Relaxed crystal structures

Zr3CSb (Cmcm), relaxed in r2SCAN:
{"group": "Cmcm", "cell": {"a": 3.588, "b": 11.62, "c": 9.018}, "sites": [["Zr", "4c", 0, 0.0484, 0.25], ["Zr", "8f", 0, 0.3752, 0.0477], ["C", "4a", 0, 0, 0], ["Sb", "4c", 0, 0.7477, 0.25]]}

Zr3PbC2 (P63/mmc), relaxed in r2SCAN:
{"group": "P6_3/mmc", "cell": {"a": 3.391, "c": 20.223}, "sites": [["Zr", "2a", 0, 0, 0], ["Zr", "4f", "1/3", "2/3", 0.1259], ["C", "4f", "1/3", "2/3", 0.5694], ["Pb", "2b", 0, 0, 0.25]]}
